Relaxed point defects in MgGe3Se6 (R3)

Each is one defect in a periodic cell, named by the atoms that it adds and removes. Nearby atoms may have rearranged, and its site needn't be the most stable one. Unless it was free, the lattice is the bulk crystal's, which may come from another functional.

One Mg vacancy (Ge15Mg4Se30, charge -2), relaxed in r2SCAN+rVV10:
49
Lattice="0 -7.4571 -6.6005 9.6871 -5.5928 0 -3.229 -9.3214 6.6005" pbc="T T T"
Ge 0.054 -7.453 -5.379
Se 8.459 -15.007 -4.927
Se 5.545 -13.134 -4.893
Se 2.163 -10.998 -4.896
Se 8.605 -11.025 -4.899
Se 5.253 -9.402 -4.92
Se 2.314 -7.587 -4.812
Se 1.27 -13.079 -1.784
Se 7.402 -16.871 -1.716
Se 4.26 -14.75 -1.709
Se 7.697 -13.123 -1.699
Se 4.152 -11.304 -1.704
Se 1.04 -9.123 -1.682
Se 7.523 -9.146 -1.692
Se 4.476 -7.536 -1.697
Se 0.923 -5.668 -1.685
Ge 3.186 -16.795 -1.172
Ge 0.019 -11.212 -1.17
Ge 6.445 -11.186 -1.16
Ge 3.241 -5.581 -1.168
Ge 6.563 -18.679 -0.009
Ge 0.01 -18.48 -0.002
Mg 6.432 -14.939 -0.023
Ge 3.095 -13.113 -0.005
Mg 3.222 -9.353 -0.032
Ge -0.006 -7.453 0.005
Ge 6.47 -7.431 -0.002
Mg 0.025 -3.708 -0.001
Ge 3.242 -16.74 1.201
Ge -0.028 -11.223 1.208
Ge 6.451 -11.203 1.211
Ge 3.227 -5.585 1.204
Se 5.571 -16.899 1.681
Se 2.142 -14.748 1.729
Se -1.206 -13.172 1.697
Se 5.197 -13.151 1.671
Se 2.296 -11.283 1.696
Se 5.353 -9.157 1.696
Se -1.1 -9.145 1.675
Se 2.019 -7.566 1.684
Se -0.915 -5.677 1.708
Se -2.191 -7.271 4.844
Se 4.158 -15.015 4.936
Se 1.041 -12.852 4.894
Se -1.981 -11.235 4.915
Se 4.514 -11.245 4.922
Se 0.917 -9.417 4.864
Ge 6.485 -14.868 5.447
Mg 3.239 -13.025 6.569

One Mg vacancy (Ge15Mg4Se30, charge -1, atomic moments summing to 0.7 μB), relaxed in r2SCAN+rVV10:
49
Lattice="0 -7.4571 -6.6005 9.6871 -5.5928 0 -3.229 -9.3214 6.6005" pbc="T T T"
Ge 0.049 -7.44 -5.377
Se 8.473 -15.001 -4.927
Se 5.549 -13.14 -4.879
Se 2.15 -10.997 -4.896
Se 8.606 -11.014 -4.897
Se 5.236 -9.396 -4.922
Se 2.331 -7.566 -4.837
Se 1.275 -13.119 -1.752
Se 7.403 -16.872 -1.72
Se 4.266 -14.754 -1.707
Se 7.708 -13.121 -1.708
Se 4.151 -11.29 -1.7
Se 1.05 -9.143 -1.685
Se 7.52 -9.14 -1.697
Se 4.475 -7.53 -1.691
Se 0.926 -5.673 -1.693
Ge 3.181 -16.791 -1.198
Ge 0.021 -11.229 -1.183
Ge 6.452 -11.185 -1.167
Ge 3.237 -5.581 -1.158
Ge 6.56 -18.68 -0.015
Ge -0.001 -18.526 -0.015
Mg 6.453 -14.929 -0.034
Ge 3.145 -13.093 -0.001
Mg 3.23 -9.342 -0.019
Ge 0 -7.447 -0.001
Ge 6.463 -7.444 0.003
Mg 0.019 -3.714 -0.011
Ge 3.231 -16.744 1.221
Ge -0.022 -11.23 1.206
Ge 6.455 -11.199 1.205
Ge 3.232 -5.583 1.214
Se 5.558 -16.897 1.665
Se 2.124 -14.748 1.709
Se -1.245 -13.152 1.714
Se 5.215 -13.16 1.67
Se 2.293 -11.294 1.709
Se -1.085 -9.153 1.668
Se 5.362 -9.156 1.706
Se 2.013 -7.561 1.686
Se -0.913 -5.683 1.704
Se -2.203 -7.259 4.845
Se 4.152 -15.011 4.935
Se 1.047 -12.853 4.901
Se -1.986 -11.227 4.904
Se 4.5 -11.248 4.93
Se 0.905 -9.402 4.889
Ge 6.477 -14.866 5.437
Mg 3.233 -13.038 6.583

One Ge vacancy (Ge14Mg5Se30, charge -2), relaxed in r2SCAN+rVV10:
49
Lattice="0 -7.4571 -6.6005 9.6871 -5.5928 0 -3.229 -9.3214 6.6005" pbc="T T T"
Se 8.552 -14.839 -5.152
Se 8.707 -11.184 -5.151
Se 2.085 -7.546 -5.148
Se 5.209 -9.418 -4.973
Se 5.556 -13.135 -4.893
Se 2.12 -11.005 -4.89
Se 7.512 -9.164 -1.781
Se 7.402 -16.889 -1.744
Se 4.284 -14.742 -1.734
Se 1.238 -13.129 -1.696
Se 7.713 -13.144 -1.732
Se 4.154 -11.281 -1.706
Se 1.071 -9.138 -1.717
Se 4.492 -7.505 -1.723
Se 0.922 -5.675 -1.704
Ge 3.213 -16.797 -1.22
Ge -0.003 -11.179 -1.174
Ge 6.473 -11.197 -1.204
Ge 3.237 -5.576 -1.172
Mg 6.466 -14.959 -0.058
Ge 6.562 -7.376 -0.056
Ge 6.444 -18.749 -0.029
Mg -0.043 -14.933 -0.036
Ge 3.232 -13.055 -0.012
Mg 3.257 -9.3 -0.033
Ge 0.003 -7.432 -0.017
Mg -0.005 -3.697 -0.045
Ge 3.23 -16.801 1.154
Ge -0.001 -11.189 1.2
Ge 6.456 -11.179 1.169
Ge 3.243 -5.565 1.201
Se 5.544 -16.906 1.653
Se 2.129 -14.761 1.674
Se 5.247 -13.165 1.655
Se -1.229 -13.134 1.716
Se 2.324 -11.274 1.686
Se -1.098 -9.144 1.685
Se 5.39 -9.136 1.663
Se 2.015 -7.546 1.676
Se -0.925 -5.672 1.699
Se 4.478 -11.258 4.825
Se 0.915 -9.404 4.827
Se 1.04 -12.854 4.88
Se 4.378 -15.001 5.065
Se -2.116 -11.07 5.074
Se -2.28 -7.442 5.072
Mg 3.238 -13.055 6.542
Ge 6.453 -14.91 6.572
Ge -0.11 -11.119 6.553

One Ge vacancy (Ge14Mg5Se30, charge -4), relaxed in r2SCAN+rVV10:
49
Lattice="0 -7.4571 -6.6005 9.6871 -5.5928 0 -3.229 -9.3214 6.6005" pbc="T T T"
Ge -0.003 -7.489 -5.402
Se 5.567 -13.102 -4.957
Se 8.508 -15.074 -4.947
Se 2.167 -11.059 -4.945
Se 8.592 -11.028 -4.924
Se 5.269 -9.428 -4.91
Se 2.321 -7.571 -4.907
Se 1.017 -9.209 -1.861
Se 0.973 -5.66 -1.863
Se 7.661 -13.081 -1.841
Se 4.366 -14.725 -1.656
Se 4.098 -11.202 -1.667
Se 7.493 -9.166 -1.697
Se 4.459 -7.519 -1.72
Se 7.388 -16.852 -1.65
Se 1.229 -13.187 -1.648
Ge 0.041 -11.16 -1.182
Ge 6.448 -11.249 -1.18
Ge 3.166 -5.583 -1.219
Ge 3.257 -16.739 -1.137
Mg 3.011 -9.207 -0.052
Ge 6.507 -18.596 0.026
Mg 0.01 -14.929 0.006
Mg 6.677 -14.765 -0.016
Ge 3.253 -12.972 -0.022
Ge 6.422 -7.492 0.023
Mg -0.005 -3.98 -0.037
Ge 3.225 -1.914 -0.025
Ge 3.259 -16.774 1.233
Ge -0.049 -11.143 1.205
Ge 6.526 -11.112 1.201
Ge 3.223 -5.684 1.169
Se 5.253 -9.131 1.647
Se 5.563 -16.824 1.733
Se 2.147 -14.75 1.733
Se -1.195 -13.19 1.681
Se 5.27 -13.095 1.671
Se 2.285 -11.246 1.694
Se -1.125 -9.215 1.84
Se 2.013 -7.536 1.77
Se -0.952 -5.607 1.832
Se 4.184 -15.011 4.878
Se 1.128 -12.879 4.897
Se -1.997 -11.314 4.911
Se 4.48 -11.238 4.92
Se 0.949 -9.416 4.925
Se -2.168 -7.297 4.894
Ge 6.482 -14.946 5.426
Mg 3.243 -13.065 6.561

One Ge vacancy (Ge14Mg5Se30, charge -3, atomic moments summing to 0.7 μB), relaxed in r2SCAN+rVV10:
49
Lattice="0 -7.4571 -6.6005 9.6871 -5.5928 0 -3.229 -9.3214 6.6005" pbc="T T T"
Ge -0.006 -7.482 -5.397
Se 8.489 -15.061 -4.934
Se 5.562 -13.103 -4.945
Se 2.166 -11.054 -4.939
Se 8.592 -11.021 -4.916
Se 5.264 -9.428 -4.907
Se 2.318 -7.571 -4.904
Se 1.056 -9.234 -1.87
Se 7.704 -13.082 -1.82
Se 0.948 -5.665 -1.848
Se 7.39 -16.86 -1.653
Se 4.348 -14.718 -1.656
Se 1.228 -13.186 -1.652
Se 4.119 -11.215 -1.676
Se 7.493 -9.155 -1.71
Se 4.468 -7.523 -1.732
Ge 0.04 -11.166 -1.179
Ge 6.459 -11.242 -1.198
Ge 3.174 -5.604 -1.205
Ge 3.252 -16.748 -1.142
Mg 3.032 -9.224 -0.059
Ge 6.496 -18.608 0.023
Mg 0.008 -14.932 0.011
Mg 6.641 -14.791 -0.017
Ge 3.244 -12.983 -0.02
Ge 6.429 -7.485 0.023
Mg -0.012 -3.924 -0.03
Ge 3.23 -1.905 -0.018
Ge 3.256 -16.774 1.23
Ge -0.038 -11.134 1.214
Ge 6.535 -11.122 1.206
Ge 3.22 -5.679 1.187
Se 5.256 -9.142 1.632
Se 5.565 -16.841 1.73
Se 2.149 -14.747 1.73
Se -1.201 -13.172 1.694
Se 5.264 -13.096 1.665
Se 2.291 -11.254 1.705
Se -1.112 -9.179 1.815
Se 2.007 -7.55 1.752
Se -0.94 -5.599 1.819
Se 4.175 -15.012 4.886
Se 1.093 -12.886 4.893
Se -1.988 -11.304 4.907
Se 4.483 -11.241 4.912
Se 0.945 -9.418 4.915
Se -2.167 -7.294 4.901
Ge 6.475 -14.942 5.431
Mg 3.236 -13.056 6.558

One Se vacancy (Ge15Mg5Se29, charge +2), loosely relaxed in r2SCAN+rVV10:
49
Lattice="0 -7.4571 -6.6005 9.6871 -5.5928 0 -3.229 -9.3214 6.6005" pbc="T T T"
Ge 2.997 -9.568 -6.309
Ge 0.009 -7.463 -5.392
Se 8.48 -15.025 -4.934
Se 5.57 -13.161 -4.894
Se 8.631 -10.982 -4.946
Se 5.187 -9.498 -4.924
Se 2.345 -7.565 -4.876
Se 2.012 -11.162 -4.783
Se 4.34 -14.648 -1.787
Se 7.753 -13.106 -1.761
Se 7.494 -9.129 -1.766
Se 7.4 -16.902 -1.712
Se 4.137 -11.257 -1.732
Se 1.044 -9.165 -1.707
Se 4.494 -7.48 -1.734
Se 0.937 -5.708 -1.727
Se 1.235 -13.2 -1.634
Ge 6.462 -11.192 -1.223
Ge 3.224 -5.566 -1.168
Ge 3.691 -16.733 -1.068
Ge 0.01 -11.212 -1.138
Ge 6.519 -18.701 -0.095
Mg 6.526 -14.861 -0.071
Mg -0.059 -3.765 -0.093
Ge 3.234 -12.954 -0.013
Mg 3.232 -9.311 -0.032
Ge 6.458 -7.454 -0.033
Ge 0.002 -7.446 0.011
Mg -0.129 -14.743 0.199
Ge 2.956 -16.766 1.196
Ge -0.014 -11.161 1.237
Ge 6.457 -11.184 1.15
Ge 3.255 -5.669 1.202
Se 5.352 -16.862 1.467
Se 5.225 -13.153 1.639
Se 2.093 -14.676 1.725
Se 2.302 -11.285 1.74
Se -1.111 -9.126 1.724
Se 5.374 -9.145 1.664
Se 1.999 -7.6 1.695
Se -0.924 -5.681 1.676
Se -1.344 -13.041 1.798
Se 4.524 -11.311 4.791
Se 4.201 -15.011 4.864
Se -1.857 -11.227 4.93
Se -2.051 -7.335 4.882
Se 1.034 -12.776 5.012
Ge 6.496 -14.926 5.433
Mg 3.257 -13.089 6.551

One Se vacancy (Ge15Mg5Se29, charge -2), loosely relaxed in r2SCAN+rVV10:
49
Lattice="0 -7.4571 -6.6005 9.6871 -5.5928 0 -3.229 -9.3214 6.6005" pbc="T T T"
Ge -0.025 -7.441 -5.331
Se 5.249 -9.392 -4.972
Se 8.47 -15.049 -4.908
Se 5.508 -13.149 -4.881
Se 2.119 -11.032 -4.905
Se 8.459 -11.085 -4.843
Se 2.297 -7.549 -4.84
Se 7.43 -16.759 -1.88
Se 7.757 -13.044 -1.817
Se 4.248 -14.787 -1.681
Se 1.224 -13.126 -1.715
Se 4.144 -11.311 -1.705
Se 1.089 -9.148 -1.714
Se 7.518 -9.128 -1.697
Se 4.49 -7.531 -1.7
Se 0.935 -5.684 -1.712
Ge -0.026 -11.184 -1.199
Ge 6.45 -11.174 -1.207
Ge 3.239 -5.585 -1.184
Ge 3.274 -16.832 -0.88
Mg 6.559 -14.811 -0.289
Ge 6.333 -18.586 -0.084
Ge 0.05 -18.578 -0.011
Ge 3.183 -13.135 0.036
Mg 3.23 -9.358 -0.038
Ge 0.018 -7.462 -0.019
Ge 6.46 -7.439 0.03
Mg 0.017 -3.728 -0.024
Mg -0.041 -14.886 0.063
Ge -0.026 -11.248 1.178
Ge 6.463 -11.239 1.168
Ge 3.208 -5.606 1.187
Ge 3.596 -16.81 1.567
Se 5.277 -13.249 1.624
Se -1.173 -9.207 1.63
Se 2.135 -14.786 1.673
Se 2.304 -11.268 1.671
Se 5.343 -9.215 1.697
Se 2.011 -7.591 1.676
Se -0.919 -5.706 1.686
Se -1.196 -13.151 1.783
Se 4.306 -11.251 4.72
Se 4.172 -15.017 4.917
Se 1.071 -12.881 4.873
Se -1.979 -11.226 4.914
Se -2.188 -7.243 4.941
Se 0.974 -9.351 5.007
Ge 6.463 -14.884 5.506
Mg 3.248 -13.015 6.532

One Se vacancy (Ge15Mg5Se29, charge -1, atomic moments summing to 0.7 μB), loosely relaxed in r2SCAN+rVV10:
49
Lattice="0 -7.4571 -6.6005 9.6871 -5.5928 0 -3.229 -9.3214 6.6005" pbc="T T T"
Ge -0.014 -7.435 -5.353
Se 8.461 -15.027 -4.907
Se 5.519 -13.158 -4.883
Se 2.116 -11.03 -4.904
Se 8.531 -11.012 -4.908
Se 5.234 -9.385 -4.944
Se 2.297 -7.541 -4.857
Se 7.379 -16.81 -1.805
Se 7.749 -13.037 -1.813
Se 4.237 -14.78 -1.66
Se 1.208 -13.131 -1.728
Se 4.126 -11.307 -1.711
Se 1.047 -9.137 -1.729
Se 7.514 -9.126 -1.689
Se 4.484 -7.532 -1.699
Se 0.936 -5.686 -1.714
Ge -0.024 -11.186 -1.203
Ge 6.431 -11.168 -1.208
Ge 3.24 -5.585 -1.178
Ge 3.301 -16.812 -0.793
Mg 6.535 -14.77 -0.258
Ge 6.477 -18.74 -0.227
Ge 0.061 -18.591 0.005
Mg -0.001 -14.917 0.041
Ge 3.176 -13.108 0.029
Mg 3.217 -9.348 -0.047
Ge 0.018 -7.444 -0.014
Ge 6.449 -7.444 0.018
Mg 0.015 -3.732 -0.022
Ge -0.027 -11.216 1.173
Ge 6.448 -11.225 1.166
Ge 3.208 -5.601 1.194
Se 5.249 -13.224 1.64
Se -1.174 -9.186 1.635
Ge 3.566 -16.783 1.655
Se 2.111 -14.756 1.677
Se -1.28 -13.117 1.704
Se 2.293 -11.256 1.68
Se 5.339 -9.197 1.694
Se 2.003 -7.587 1.674
Se -0.93 -5.691 1.683
Se 4.374 -11.253 4.824
Se -2.125 -7.34 4.846
Se 4.161 -15.01 4.917
Se 1.069 -12.878 4.872
Se -1.96 -11.258 4.912
Se 1.034 -9.393 5.007
Ge 6.457 -14.94 5.48
Mg 3.214 -13.026 6.573

One interstitial Mg atom (Ge15Mg6Se30, charge +2), relaxed in r2SCAN+rVV10:
51
Lattice="0 -7.4571 -6.6005 9.6871 -5.5928 0 -3.229 -9.3214 6.6005" pbc="T T T"
Ge -0.034 -7.453 -5.376
Se 2.136 -11.031 -4.964
Se 5.253 -9.426 -4.988
Se 2.311 -7.526 -4.971
Se 5.577 -13.148 -4.866
Se 8.589 -11.004 -4.882
Se 8.512 -15.037 -4.834
Mg 3.238 -9.325 -3.219
Se 7.379 -16.877 -1.69
Se 4.275 -14.706 -1.656
Se 1.291 -13.12 -1.684
Se 7.749 -13.12 -1.656
Se 4.189 -11.278 -1.668
Se 1.041 -9.156 -1.683
Se 7.488 -9.108 -1.697
Se 4.453 -7.499 -1.682
Se 0.881 -5.696 -1.668
Ge 0 -11.216 -1.163
Ge 6.499 -11.174 -1.163
Ge 3.178 -5.576 -1.16
Ge 3.246 -16.773 -1.147
Mg 0.006 -14.873 -0.068
Mg -0.043 -3.711 -0.051
Ge 6.458 -18.618 0.006
Mg 6.465 -14.921 0.002
Ge 3.158 -13.123 0.136
Mg 3.22 -9.33 0.106
Ge 6.559 -7.482 0.121
Ge -0.047 -7.327 0.137
Ge 3.261 -16.747 1.228
Ge 0.002 -11.183 1.213
Ge 6.443 -11.181 1.214
Ge 3.276 -5.622 1.217
Se 5.563 -16.881 1.745
Se -1.227 -13.152 1.696
Se 5.227 -13.15 1.714
Se 2.31 -11.303 1.75
Se -1.085 -9.133 1.716
Se 5.382 -9.135 1.744
Se 1.985 -7.533 1.735
Se 2.083 -14.769 1.771
Se -0.934 -5.621 1.78
Se 4.148 -15.064 4.931
Se 1.072 -12.897 4.857
Se -2.005 -11.261 4.856
Se 4.487 -11.254 4.909
Se 0.948 -9.377 4.853
Se -2.197 -7.27 4.897
Ge 6.458 -14.912 5.449
Ge 0.01 -11.156 6.388
Mg 3.264 -13.101 6.552

One interstitial Ge atom (Ge16Mg5Se30, charge +2), loosely relaxed in r2SCAN+rVV10:
51
Lattice="0 -7.4571 -6.6005 9.6871 -5.5928 0 -3.229 -9.3214 6.6005" pbc="T T T"
Ge -0.002 -7.44 -5.479
Se 8.579 -11.036 -4.959
Se 5.241 -9.392 -4.972
Se 2.301 -7.551 -4.978
Se 2.184 -10.998 -4.941
Se 8.699 -15.104 -4.692
Se 5.512 -12.886 -4.643
Se 7.703 -9.311 -2.027
Se 4.224 -7.597 -2.032
Se 1.268 -13.105 -1.754
Se 7.388 -16.888 -1.746
Se 4.271 -14.706 -1.74
Se 7.695 -13.103 -1.722
Se 4.137 -11.226 -1.703
Se 1.032 -9.134 -1.722
Se 0.942 -5.716 -1.715
Ge 3.22 -16.762 -1.235
Ge -0.002 -11.196 -1.19
Ge 6.428 -11.179 -1.185
Ge 6.454 -7.457 -1.232
Ge 3.246 -5.569 -1.177
Ge 6.474 -18.621 -0.059
Mg -0.002 -14.912 -0.1
Mg 6.454 -14.925 -0.066
Ge 3.2 -13.037 -0.026
Mg 3.159 -9.348 -0.027
Ge -0.011 -7.47 -0.027
Mg 0.06 -3.77 -0.045
Ge 3.239 -16.754 1.127
Ge -0.023 -11.197 1.181
Ge 6.521 -11.187 1.184
Ge 6.453 -7.454 1.165
Ge 3.216 -5.618 1.2
Se 5.55 -16.871 1.638
Se 2.116 -14.737 1.642
Se -1.243 -13.177 1.644
Se 5.245 -13.122 1.627
Se 2.293 -11.3 1.687
Se -1.096 -9.143 1.67
Se 2.015 -7.576 1.699
Se -0.869 -5.686 1.707
Se 5.181 -9.304 1.941
Se 4.212 -14.787 4.552
Se 1.079 -12.881 4.836
Se -1.962 -11.311 4.828
Se 0.914 -9.429 4.825
Se -2.184 -7.293 4.835
Se 4.488 -11.246 4.865
Ge 6.497 -14.964 5.349
Mg 3.24 -12.986 6.526
Ge 0.029 -11.146 6.534

One interstitial Ge atom (Ge16Mg5Se30, charge +4), loosely relaxed in r2SCAN+rVV10:
51
Lattice="0 -7.4571 -6.6005 9.6871 -5.5928 0 -3.229 -9.3214 6.6005" pbc="T T T"
Ge -0.073 -7.435 -5.297
Se 5.219 -9.39 -4.951
Se 5.589 -13.178 -4.861
Se 2.214 -11.05 -4.95
Se 2.28 -7.602 -4.924
Se 8.583 -10.976 -4.823
Se 8.555 -15.06 -4.749
Ge 3.256 -9.301 -3.231
Se 4.43 -7.475 -1.883
Se 4.199 -11.162 -1.833
Se 1.146 -9.214 -1.828
Se 7.383 -16.881 -1.707
Se 1.344 -13.165 -1.7
Se 7.763 -13.109 -1.653
Se 7.515 -9.043 -1.698
Se 4.264 -14.699 -1.606
Se 0.84 -5.691 -1.642
Ge 0.032 -11.268 -1.254
Ge 6.527 -11.118 -1.246
Ge 3.143 -5.574 -1.208
Ge 3.234 -16.777 -1.114
Mg -0.004 -14.848 -0.084
Ge 6.459 -18.616 -0.004
Mg 6.472 -14.922 -0.004
Mg 6.514 -3.805 -0.019
Mg -0.047 -3.683 -0.042
Mg 3.205 -9.356 0.117
Ge 6.687 -7.516 0.242
Ge -0.116 -7.192 0.234
Ge 3.067 -13.26 0.271
Ge 0.021 -11.156 1.129
Ge 6.363 -11.172 1.139
Ge 3.307 -5.686 1.184
Ge 3.287 -16.73 1.269
Se 5.208 -13.157 1.709
Se -1.217 -13.114 1.662
Se 2.313 -11.316 1.726
Se -1.077 -9.116 1.687
Se 5.353 -9.119 1.726
Se 1.952 -7.543 1.716
Se 5.586 -16.887 1.764
Se -1.017 -5.559 1.8
Se 2.027 -14.81 1.853
Se 1.109 -12.905 4.85
Se -2.01 -11.269 4.872
Se 4.475 -11.253 4.924
Se 0.927 -9.38 4.889
Se -2.207 -7.273 4.89
Se 4.15 -15.092 5.017
Ge 6.482 -14.907 5.504
Ge 0.014 -11.209 6.317

One interstitial Ge atom (Ge16Mg5Se30, charge -2), loosely relaxed in r2SCAN+rVV10:
51
Lattice="0 -7.4571 -6.6005 9.6871 -5.5928 0 -3.229 -9.3214 6.6005" pbc="T T T"
Mg 6.396 -11.133 -6.444
Ge 0.01 -7.444 -5.357
Se 2.063 -11.047 -4.926
Se 8.64 -10.981 -4.935
Se 5.045 -9.49 -4.871
Se 2.326 -7.534 -4.903
Se 8.582 -15.016 -4.805
Se 5.506 -13.052 -4.75
Se 7.439 -16.885 -1.974
Se 7.772 -13.181 -1.841
Se 1.263 -13.132 -1.836
Se 4.133 -11.324 -1.795
Se 1.124 -9.148 -1.795
Se 4.398 -7.524 -1.834
Se 4.225 -14.834 -1.674
Se 7.617 -9.35 -1.722
Se 0.945 -5.639 -1.725
Ge 6.408 -11.345 -1.279
Ge 0.007 -11.193 -1.329
Ge 3.251 -5.6 -1.196
Ge 3.31 -16.813 -0.76
Ge 6.544 -18.724 -0.249
Mg 6.539 -14.849 -0.249
Mg 0.051 -14.936 -0.111
Mg 3.28 -9.306 -0.117
Ge 0.086 -7.449 -0.079
Ge 3.208 -13.058 -0.05
Mg -0.018 -3.723 0.015
Ge 3.167 -1.863 -0.021
Ge 6.417 -7.415 0.124
Ge 0.009 -11.216 1.048
Ge 6.448 -11.216 1.098
Ge 3.255 -5.575 1.178
Se 6.048 -16.817 1.304
Se -1.107 -13.232 1.543
Se 5.265 -13.201 1.578
Se 2.307 -11.217 1.589
Se -1.019 -9.139 1.572
Se 2.053 -7.554 1.637
Se -0.938 -5.718 1.637
Ge 3.078 -16.785 1.669
Se 2.018 -14.635 1.68
Se 5.291 -9.267 1.712
Ge 4.794 -16.705 3.415
Se 4.216 -14.595 4.845
Se -2.12 -11.253 4.827
Se -2.049 -7.349 4.763
Se 1.042 -12.863 4.883
Se 4.351 -11.296 4.963
Se 1.025 -9.458 5.015
Ge 6.479 -14.847 5.481

One interstitial Ge atom (Ge16Mg5Se30, charge -4), relaxed in r2SCAN+rVV10:
51
Lattice="0 -7.4571 -6.6005 9.6871 -5.5928 0 -3.229 -9.3214 6.6005" pbc="T T T"
Ge 3.917 -10.229 -6.095
Ge -0.086 -7.543 -5.471
Se 2.262 -7.317 -5.009
Se 8.71 -15.172 -4.821
Se 2.193 -11.235 -4.817
Se 5.588 -13.047 -4.706
Se 8.549 -11.235 -4.721
Se 5.637 -9.587 -4.62
Se 1.129 -13.012 -1.885
Se 7.361 -16.76 -1.782
Se 4.316 -14.869 -1.794
Se 7.652 -9.277 -1.81
Se 4.339 -7.769 -1.788
Se 7.688 -13.198 -1.707
Se 4.237 -11.284 -1.708
Se 1.13 -9.159 -1.659
Se 0.993 -5.685 -1.665
Ge -0.069 -11.142 -1.198
Ge 3.24 -16.832 -1.139
Ge 6.515 -11.226 -1.149
Ge 3.26 -5.858 -1.078
Mg -0.032 -14.582 -0.085
Ge 6.414 -18.609 -0.014
Mg 6.39 -14.942 -0.044
Ge 6.503 -7.585 -0.003
Ge -0.035 -7.52 -0.011
Mg 6.717 -3.931 0.025
Mg 0.014 -3.781 -0.028
Ge 3.241 -13.055 0.064
Mg 3.293 -9.469 0.059
Ge 3.179 -16.715 1.236
Ge 0.027 -11.17 1.182
Ge 6.493 -11.236 1.214
Ge 3.361 -5.851 1.293
Se 5.354 -13.2 1.742
Se -1.151 -9.186 1.672
Se -0.856 -5.704 1.699
Se 5.457 -16.716 1.784
Se 1.89 -14.891 1.845
Se -1.144 -13.09 1.794
Se 5.343 -9.295 1.811
Se 2.063 -7.695 1.781
Se 2.265 -11.198 1.856
Se 4.143 -14.93 4.712
Se 0.963 -8.997 4.67
Se -2.091 -7.37 4.741
Se 4.226 -11.384 4.84
Se -2.065 -11.232 4.818
Se 1.193 -13.155 4.976
Ge 6.338 -14.814 5.36
Ge -0.348 -10.257 6.139

One interstitial Ge atom (Ge16Mg5Se30, charge +3, atomic moments summing to 0.7 μB), loosely relaxed in r2SCAN+rVV10:
51
Lattice="0 -7.4571 -6.6005 9.6871 -5.5928 0 -3.229 -9.3214 6.6005" pbc="T T T"
Ge -0.062 -7.445 -5.357
Se 5.264 -9.425 -4.971
Se 5.585 -13.157 -4.859
Se 2.142 -11.058 -4.946
Se 8.582 -10.987 -4.875
Se 2.285 -7.519 -4.946
Se 8.519 -15.043 -4.818
Ge 3.231 -9.331 -3.214
Se 7.385 -16.873 -1.701
Se 1.313 -13.129 -1.692
Se 7.754 -13.124 -1.661
Se 4.186 -11.244 -1.715
Se 1.062 -9.164 -1.723
Se 7.491 -9.086 -1.722
Se 4.464 -7.484 -1.741
Se 0.867 -5.694 -1.673
Se 4.269 -14.702 -1.632
Ge 0.009 -11.237 -1.18
Ge 6.513 -11.155 -1.209
Ge 3.161 -5.572 -1.171
Ge 3.237 -16.776 -1.141
Mg 0.005 -14.854 -0.087
Mg -0.064 -3.701 -0.07
Ge 6.463 -18.609 -0.002
Mg 6.473 -14.924 0.001
Mg 3.213 -9.341 0.127
Ge 6.596 -7.492 0.145
Ge 3.117 -13.18 0.198
Ge -0.065 -7.276 0.166
Ge 3.277 -16.739 1.237
Ge 0.013 -11.179 1.201
Ge 6.419 -11.175 1.174
Ge 3.293 -5.655 1.217
Se 5.576 -16.885 1.748
Se 5.232 -13.151 1.71
Se -1.222 -13.148 1.687
Se -1.076 -9.129 1.714
Se 5.382 -9.13 1.732
Se 1.973 -7.54 1.738
Se 2.057 -14.791 1.801
Se 2.312 -11.313 1.76
Se -0.956 -5.589 1.771
Se 4.163 -15.071 4.939
Se 1.081 -12.894 4.877
Se -1.998 -11.272 4.875
Se 4.49 -11.247 4.907
Se 0.932 -9.382 4.875
Se -2.204 -7.267 4.89
Ge 6.473 -14.911 5.455
Ge 0.011 -11.172 6.402
Mg 3.276 -13.118 6.539

One interstitial Ge atom (Ge16Mg5Se30, charge -1, atomic moments summing to 0.7 μB), loosely relaxed in r2SCAN+rVV10:
51
Lattice="0 -7.4571 -6.6005 9.6871 -5.5928 0 -3.229 -9.3214 6.6005" pbc="T T T"
Mg 6.41 -11.107 -6.45
Ge -0.008 -7.451 -5.391
Se 8.532 -15.025 -4.855
Se 2.063 -11.042 -4.923
Se 8.64 -10.99 -4.921
Se 5.025 -9.498 -4.878
Se 2.306 -7.551 -4.942
Se 5.515 -13.083 -4.789
Se 7.45 -16.869 -1.93
Se 1.274 -13.13 -1.82
Se 7.762 -13.149 -1.835
Se 4.127 -11.322 -1.796
Se 1.126 -9.144 -1.801
Se 4.46 -7.524 -1.773
Se 4.239 -14.82 -1.671
Se 7.645 -9.323 -1.731
Se 0.966 -5.675 -1.721
Ge 6.401 -11.311 -1.269
Ge 0.022 -11.188 -1.314
Ge 3.267 -5.596 -1.192
Ge 3.302 -16.816 -0.821
Ge 6.54 -18.717 -0.201
Mg 6.55 -14.852 -0.225
Mg 0.047 -14.935 -0.122
Mg 3.263 -9.324 -0.107
Ge 0.069 -7.467 -0.073
Ge 3.215 -13.061 -0.04
Mg 0.016 -3.729 -0.006
Ge 3.181 -1.872 -0.029
Ge 6.397 -7.421 0.151
Ge 0.015 -11.209 1.063
Ge 6.465 -11.222 1.107
Ge 3.241 -5.578 1.182
Se 6.062 -16.827 1.375
Se -1.1 -13.232 1.546
Ge 3.033 -16.79 1.59
Se 5.262 -13.193 1.599
Se 2.317 -11.237 1.602
Se -1.015 -9.129 1.591
Se 2.04 -7.553 1.632
Se -0.918 -5.711 1.633
Se 2.016 -14.628 1.675
Se 5.312 -9.248 1.698
Ge 4.664 -16.7 3.359
Se -2.06 -11.235 4.823
Se -2.069 -7.314 4.765
Se 4.181 -14.667 4.91
Se 1.048 -12.852 4.881
Se 4.384 -11.282 4.95
Se 1.012 -9.471 4.997
Ge 6.488 -14.849 5.443
